Relaxed structures: Sc3Au on amorphous ZrO2

The learned potential PET-MAD made the oxide and the electrode by melting and quenching. DFT then relaxed the atoms toward forces of 0.1 eV/Å.

A periodic stack of oxide and electrode (Au13O84Sc40Zr42), relaxed in r2SCAN:
179
Lattice="10.5 0 0 0 10.5 0 0 0 25.4849" pbc="T T T"
Zr 6.63 8.459 0.185
Zr 7.926 1.74 0.365
O 0.222 5.324 0.415
Zr 3.965 10.458 0.366
Zr 3.622 3.316 0.534
O 7.193 3.738 0.933
O 7.323 10.267 0.866
O 5.665 6.71 0.962
O 1.709 2.88 1.082
Zr 9.756 6.821 1.128
O 9.636 2.715 1.256
O 2.089 0.028 1.435
O 4.907 9.046 1.468
O 4.568 1.625 1.602
O 2.3 7.714 1.713
O 3.97 4.838 1.837
O 10.216 0.067 1.942
O 7.928 8.049 2.103
O 8.665 5.541 2.386
Zr 4.127 7.309 2.384
O 7.636 1.575 2.526
Zr 0.748 1.966 2.602
Zr 8.335 9.925 2.648
Zr 8.118 3.611 2.837
Zr 1.457 9.07 2.932
O 10.298 7.726 2.989
Zr 5.595 1.223 3.436
O 2.406 3.047 3.619
O 5.946 3.323 3.63
O 3.447 8.859 3.67
O 6.552 9.977 3.741
O 9.921 3.036 3.827
Zr 3.849 4.528 3.834
O 2.571 6.045 4.027
Zr 8.662 6.754 4.035
O 5.107 6.364 4.138
O 1.249 0.643 4.171
O 9.166 9.888 4.615
O 4.039 0.923 4.737
O 8.002 4.676 4.692
O 1.339 8.694 5.151
O 10.102 6.119 5.32
O 7.419 7.736 5.271
O 6.789 1.413 5.372
Zr 2.438 2.229 5.521
Zr 3.426 9.551 5.564
Zr 6.514 3.38 5.709
O 4.279 3.598 5.686
Zr 9.906 4.02 5.712
Zr 1.595 6.565 5.689
Zr 7.387 9.959 5.765
O 1.522 4.318 5.997
Zr 0.205 10.397 5.958
Zr 5.636 7.033 6.086
O 5.39 9.236 6.234
O 0.252 2.043 6.332
O 3.455 7.482 6.37
O 2.237 0.363 6.623
O 6.154 5.191 6.832
O 8.274 3.389 6.917
O 8.95 0.144 7.133
Sc 4.407 4.039 7.69
Sc 9.411 2.045 8.03
Sc 1.488 4.068 8.075
Sc 5.505 9.566 8.295
Sc 3.086 7.334 8.424
Sc 7.406 4.566 8.475
Sc 2.607 0.869 8.588
Sc 10.354 6.618 8.859
Sc 8.769 9.567 8.873
Au 0.955 9.052 9.491
Sc 5.642 1.973 9.73
Sc 6.068 7.145 10.03
Au 0.617 1.717 10.273
Sc 3.418 4.746 10.393
Au 6.819 9.932 10.699
Au 8.5 5.687 10.819
Sc 3.724 9.39 10.819
Sc 8.436 1.716 11.131
Sc 0.226 4.143 11.244
Sc 1.439 7.116 11.488
Sc 3.163 1.858 11.776
Sc 6.27 4.301 11.769
Sc 8.784 8.122 11.915
Au 4.333 6.81 12.062
Sc 0.813 10.224 12.191
Au 5.928 1.525 12.617
Sc 5.847 9.255 13.133
Sc 3.558 4.496 13.426
Au 0.906 5.583 13.605
Sc 8.819 0.568 13.981
Sc 8.687 5.159 13.964
Sc 2.904 8.287 13.981
Sc 0.922 2.765 14.294
Au 7.869 8.134 14.565
Sc 10.495 8.04 14.722
Sc 3.839 0.749 14.828
Sc 5.76 6.284 14.812
Sc 6.341 2.983 14.894
Au 1.122 0.116 15.109
Au 3.725 3.33 15.874
Au 4.851 8.641 15.885
Sc 2.083 5.717 16.149
Sc 6.97 10.287 16.083
Au 10.197 4.447 16.269
Au 7.382 4.687 16.805
Sc 8.79 2.18 16.896
Sc 8.386 7.13 17.245
Sc 2.425 8.658 17.187
Sc 10.254 10.208 17.404
Sc 1.854 2.135 17.465
Sc 4.901 4.937 17.799
Sc 5.154 1.528 17.988
O 1.806 6.65 18.045
Sc 5.441 8.438 18.571
O 7.509 8.475 18.783
Zr 0.279 5.126 18.92
O 3.353 1.575 19.018
O 8.256 1.999 19.048
O 9.41 6.653 18.998
O 3.43 8.726 18.988
O 1.414 3.279 19.137
O 5.445 3.219 19.207
Zr 7.545 0.025 19.349
O 9.633 10.325 19.341
Zr 7.399 3.812 19.432
O 3.653 5.091 19.384
O 5.4 10.405 19.445
Zr 10.29 2.081 19.719
Zr 2.772 6.907 19.876
Zr 3.459 3.282 20.243
Zr 3.405 10.399 20.282
O 9.433 4.05 20.383
Zr 8.154 7.159 20.482
O 1.312 5.653 20.683
O 7.094 5.319 20.806
O 1.7 8.501 20.858
Zr 0.241 9.957 21.044
O 6.225 7.757 21.104
O 9.184 8.606 21.43
O 7.128 0.018 21.585
O 9.851 1.317 21.651
O 4.269 1.776 21.716
O 1.998 3.225 21.702
O 2.052 0.259 21.895
O 7.334 2.69 21.858
O 4.465 4.301 21.931
O 4.124 9.312 21.95
Zr 5.519 6.05 22.122
O 3.428 6.72 22.057
O 8.819 6.34 22.334
Zr 8.685 4.287 22.397
Zr 1.895 5.205 22.634
Zr 6.017 9.17 22.639
Zr 8.334 1.018 22.933
Zr 2.345 8.564 22.853
Zr 5.572 2.854 23.043
Zr 2.475 1.841 23.075
O 0.072 4.496 23.155
O 0.32 9.471 23.191
O 6.81 4.737 23.307
O 1.112 6.99 23.35
Zr 9.492 7.879 23.482
O 5.811 7.177 23.746
O 7.799 9.04 23.802
O 8.872 2.988 24.11
O 6.696 1.569 24.195
O 2.345 3.907 24.278
O 0.986 1.58 24.364
O 3.952 1.719 24.5
O 5.307 9.637 24.514
O 2.52 9.685 24.555
O 4.987 4.115 24.736
O 9.205 0.566 24.771
Zr 0.268 3.532 25.044
O 8.179 6.72 25.174
Zr 6.553 5.305 25.327
Zr 0.566 10.285 25.299
O 10.236 8.413 25.457

A periodic stack of oxide and electrode (Au13O84Sc40Zr42), relaxed in r2SCAN:
179
Lattice="10.5 0 0 0 10.5 0 0 0 25.227" pbc="T T T"
Zr 1.841 5.591 0.019
O 0.309 0.738 0.116
Zr 7.46 2.632 0.137
Zr 1.72 2.248 0.437
O 3.889 6.629 0.543
O 5.874 4.436 0.721
O 8.074 0.723 0.797
O 1.534 7.613 0.758
O 5.602 1.761 0.874
O 6.328 8.89 1.146
O 7.39 6.525 1.281
O 2.351 4.117 1.496
O 3.219 1.413 1.615
Zr 4.403 3.513 1.647
O 0.275 5.517 1.608
O 9.07 9.044 1.648
Zr 5.125 10.423 1.885
Zr 8.809 5.082 1.956
O 3.585 9.002 1.996
Zr 9.687 0.651 2.053
O 8.246 2.988 2.061
O 0.717 2.094 2.298
Zr 0.273 7.872 2.304
Zr 7.388 7.97 2.845
O 0.759 9.872 2.763
O 3.908 5.284 3.143
O 9.189 6.919 3.064
Zr 3.597 7.356 3.189
Zr 1.305 4.459 3.327
Zr 2.143 0.899 3.354
O 5.612 3.216 3.403
O 6.637 9.908 3.378
O 5.6 7.146 3.514
O 9.908 4.098 3.627
O 1.59 6.802 3.551
O 4.145 0.45 3.828
O 7.472 4.951 3.888
O 9.195 1.148 3.996
O 2.762 2.858 4.029
Zr 8.102 2.928 4.157
Zr 5.561 5.194 4.378
Zr 4.849 2.032 4.924
O 7.769 8.088 5.02
O 6.77 1.565 5.171
O 3.402 7.825 5.209
O 1.39 1.099 5.287
O 1.546 4.885 5.325
Zr 6.959 9.916 5.408
O 0.986 8.864 5.738
O 4.596 3.929 5.825
Zr 1.546 6.851 5.948
O 9.007 3.043 6.04
Zr 2.786 9.959 5.971
Zr 10.103 1.321 6.134
O 5.112 9.659 6.111
Sc 2.429 3.29 6.215
O 5.903 6.181 6.234
O 3.616 1.456 6.468
O 8.685 10.341 6.581
Zr 7.878 6.766 6.78
O 10.041 6.915 6.874
Sc 4.877 7.892 7.067
Sc 10.158 8.993 7.236
Sc 5.182 4.711 7.666
Sc 8.987 3.505 8.01
Sc 3.918 1.457 8.448
Au 2.734 6.496 8.375
Sc 7.853 0.262 8.52
Sc 10.429 6.426 8.956
Au 6.419 2.57 9.126
Au 7.08 7.996 9.091
Sc 2.318 9.053 9.204
Sc 0.478 1.321 9.419
Sc 2.404 4.096 9.465
Sc 7.644 5.347 10.097
Sc 4.683 6.802 10.325
Au 10.308 4.089 10.703
Sc 9.271 9.127 10.704
Sc 5.341 10.349 10.811
Au 2.812 1.172 11
Sc 8.329 1.902 11.112
Sc 5.029 3.328 11.315
Sc 1.589 6.361 11.695
Sc 1.543 9.448 12.068
Sc 6.882 7.977 12.284
Sc 1.968 3.386 12.549
Au 9.464 6.654 12.488
Au 6.726 5.233 12.642
Au 4.091 8.54 12.599
Sc 9.149 3.992 13.364
Sc 4.207 5.897 13.451
Sc 0.119 1.129 13.563
Sc 7.075 0.588 13.726
Sc 3.62 0.836 13.808
Au 5.306 3.011 13.978
Sc 9.521 8.822 14.163
Sc 0.692 5.995 14.867
Sc 2.171 8.818 14.969
Sc 7.76 6.349 15.099
Sc 5.21 8.543 15.251
Sc 3.151 3.858 15.506
Au 8.955 1.219 15.647
Au 1.712 1.548 15.863
Au 5.516 0.929 15.966
Au 5.121 5.731 16.071
Sc 7.061 3.403 16.212
Sc 10.275 3.462 16.651
Sc 7.681 9.581 16.719
Sc 0.276 10.048 17.315
Sc 3.441 10.452 17.464
Sc 2.773 6.878 17.74
Sc 9.355 7.066 18.018
O 6.652 3.383 18.238
Sc 2.32 3.056 18.501
O 7.053 10.068 18.564
Zr 6.169 1.402 18.78
O 0.872 7.264 18.839
Zr 4.969 4.771 18.919
O 4.582 6.79 18.908
O 0.143 3.391 19.012
O 2.603 5.072 18.985
O 4.269 2.725 19.098
O 4.602 0.053 19.244
O 7.614 7.741 19.235
Zr 8.413 3.702 19.316
Zr 5.472 8.568 19.385
O 0.138 10.169 19.354
O 9.261 5.617 19.64
O 8.557 1.661 19.864
Zr 8.665 9.626 19.908
Zr 0.85 5.455 19.952
O 6.743 4.944 20.185
Zr 1.744 8.907 20.217
Zr 0.371 1.558 20.388
O 2.142 2.776 20.629
Zr 3.723 1.304 20.757
O 6.077 2.015 20.845
O 3.73 8.55 20.787
O 4.325 4.985 20.992
Zr 7.791 6.6 20.963
O 9.433 8.049 21.033
O 6.933 9.88 21.109
O 1.801 0.212 21.334
O 1.662 7.057 21.337
O 5.907 7.446 21.323
O 9.53 0.282 21.734
O 8.117 3.535 21.806
O 0.577 4.691 21.791
Zr 3.754 6.687 21.887
Zr 5.85 3.901 21.978
Zr 7.782 1.404 22.131
O 4.048 2.774 22.323
O 4.515 0.234 22.403
O 0.359 2.272 22.374
O 8.861 6.077 22.57
Zr 2.126 3.468 22.66
Zr 5.789 9.152 22.657
Zr 10.479 7.521 22.829
Zr 0.552 0.232 23.325
Zr 9.56 4.176 23.302
O 2.773 5.428 23.332
O 5.866 5.408 23.278
O 4.334 7.803 23.526
O 7.005 0.038 23.636
O 6.262 2.553 23.561
O 1.697 8.961 23.618
O 2.312 1.386 23.813
O 8.777 2.174 23.85
O 9.62 9.068 23.856
O 6.916 7.928 23.987
Zr 4.509 1.511 24.085
O 0.215 6.13 24.184
O 0.927 3.744 24.446
O 3.603 3.166 24.909
Zr 5.864 6.367 25.035
Zr 3.135 8.569 25.035
Zr 7.957 9.351 25.05
O 4.386 10.159 25.042
O 8.578 4.421 25.131

A periodic stack of oxide and electrode (Au13O84Sc40Zr42), relaxed in r2SCAN:
179
Lattice="10.5 0 0 0 10.5 0 0 0 25.3549" pbc="T T T"
Zr 10.203 3.892 0.322
Zr 3.846 7.077 0.298
O 2.711 0.283 0.394
O 8.794 2.09 0.409
Zr 7.165 6.083 0.405
Zr 8.865 8.959 0.628
O 1.169 2.442 0.654
O 4.798 8.958 0.765
Zr 6.705 2.06 0.949
O 1.945 8.099 0.962
O 0.095 10.278 1.079
O 6.831 4.006 1.195
O 0.907 5.132 1.283
O 5.299 5.993 1.303
O 3.29 3.656 1.578
O 7.304 7.924 1.646
O 5.274 0.883 1.724
O 7.875 10.375 1.699
O 9.899 7.899 2.029
O 8.47 5.676 2.099
Zr 2.082 9.773 2.081
Zr 9.551 1.23 2.231
Zr 5.973 9.494 2.379
O 9.969 3.27 2.478
Zr 1.142 6.754 2.502
O 3.39 6.877 2.552
Zr 1.644 3.189 2.772
Zr 4.283 4.972 2.818
O 7.622 2.07 2.899
O 1.222 1.093 3.047
Zr 7.796 4.124 3.233
O 3.91 9.738 3.304
Zr 8.403 7.266 3.415
O 2.107 5.014 3.581
O 1.702 8.528 3.684
O 5.808 3.992 3.778
O 6.177 8.056 3.907
O 3.499 2.789 4.014
O 9.328 0.484 4.107
O 10.449 6.542 4.217
O 6.202 0.076 4.296
Zr 4.262 1.027 4.476
O 7.653 5.762 4.529
Zr 3.57 7.798 4.5
O 4.396 5.886 4.751
O 0.733 3.044 5.031
Zr 7.714 1.445 5.077
O 8.296 3.36 5.14
Zr 0.61 0.948 5.155
O 8.495 8.068 5.401
O 2.687 0.521 5.578
Zr 1.25 5.076 5.557
Zr 4.844 4.064 5.735
Zr 6.571 8.935 5.728
O 2.178 7.064 5.846
O 5.48 2.001 5.938
Zr 0.028 7.74 6.159
O 4.501 8.744 6.162
O 0.317 9.797 6.411
O 3.017 4.301 6.538
O 9.839 5.461 6.454
Zr 7.848 6.01 6.549
Sc 9.74 3.232 6.606
O 7.404 0.071 6.665
O 6.2 4.818 6.993
Sc 2.241 10.092 7.34
O 6.707 7.632 7.386
Sc 9.261 0.263 7.616
Sc 2.592 6.594 7.874
Sc 5.994 1.192 7.991
Sc 2.327 3.402 8.273
Sc 4.897 8.355 8.277
Sc 10.45 5.62 8.517
Sc 6.043 4.605 9.018
Sc 7.911 8.113 9.043
Au 0.763 1.18 9.137
Sc 0.491 8.603 9.466
Au 3.482 0.15 9.666
Sc 9.248 3.164 9.676
Au 8.35 5.757 10.258
Au 6.937 2.11 10.454
Au 5.57 7.02 10.747
Sc 5.853 9.937 10.749
Sc 9.013 0.219 10.837
Sc 3.293 5.359 10.771
Au 1.284 3.496 10.937
Sc 4.242 2.417 11.045
Sc 3.064 8.364 11.122
Sc 1.495 0.842 11.812
Sc 0.283 6.104 11.774
Sc 6.602 4.459 11.984
Au 10.403 8.835 12.225
Sc 7.833 7.746 12.277
Sc 9.6 3.228 12.878
Sc 7.066 1.018 13.159
Sc 4.595 6.496 13.541
Sc 2.209 3.91 13.562
Sc 4.127 0.066 13.651
Sc 1.816 8.463 14.007
Sc 9.78 0.406 14.355
Sc 5.156 3.284 14.415
Au 0.075 5.586 14.547
Au 1.819 1.273 14.626
Sc 7.785 5.458 14.772
Au 8.095 2.715 15.118
Sc 6.55 8.599 15.105
Sc 9.529 7.973 15.286
Au 5.873 0.772 15.821
Au 3.161 4.456 16.132
Au 5.157 6.449 16.232
Sc 0.112 3.46 16.29
Sc 1.71 6.75 16.689
Sc 3.388 1.858 16.796
Sc 4.091 9.142 16.764
Sc 0.916 9.997 16.791
Sc 6.476 3.478 17.207
Sc 8.177 10.16 17.445
Sc 7.62 6.798 17.999
O 0.198 3.91 18.349
O 10.124 10.26 18.426
O 7.413 4.793 18.503
O 1.55 6.519 18.713
O 4.378 9.038 18.747
O 2.781 2.184 18.778
Zr 2.191 4.152 18.944
O 5.607 3.097 18.963
O 9.329 6.494 19.219
Zr 0.116 8.065 19.239
O 6.062 6.935 19.415
O 7.496 10.457 19.361
Zr 3.174 0.233 19.473
O 8.474 2.416 19.529
O 3.852 5.313 19.455
Zr 3.363 7.314 19.495
Zr 9.143 4.419 19.659
Zr 6.125 8.949 19.979
Zr 5.793 4.901 20.057
Zr 9.534 0.646 20.187
Zr 6.532 1.731 20.167
O 2.041 9.128 20.151
O 5.042 0.384 20.35
O 0.806 1.37 20.806
O 9.72 9.185 20.898
O 1.771 4.309 20.965
O 7.592 5.17 21.059
O 4.476 8.175 21.16
O 2.184 6.954 21.343
O 5.82 3.192 21.451
O 9.778 3.851 21.619
O 8.011 0.926 21.712
O 7.037 8.414 21.911
O 4.753 5.611 22.003
Zr 1.175 2.776 22.204
Zr 2.671 8.769 22.236
O 9.63 6.711 22.507
Zr 2.674 5.459 22.645
O 3.371 3.493 22.745
Zr 8.934 8.498 22.666
Zr 8.6 5.016 22.788
Zr 5.47 7.393 22.925
Zr 5.409 3.912 23.281
O 1.14 9.428 23.311
O 4.359 9.563 23.334
Zr 8.241 1.402 23.615
O 2.24 1.579 23.599
O 10.224 1.968 23.583
O 7.377 3.208 23.569
O 3.27 7.291 23.628
O 6.582 5.682 23.716
O 1.192 4.278 23.911
O 9.259 10.034 24.144
Zr 0.848 0.45 24.539
O 3.769 5.082 24.6
O 8.084 7.746 24.559
O 6.655 0.63 24.68
O 4.825 2.433 24.784
O 8.902 5.101 24.825
Zr 4.596 0.174 24.916
Zr 2.857 3.209 24.925
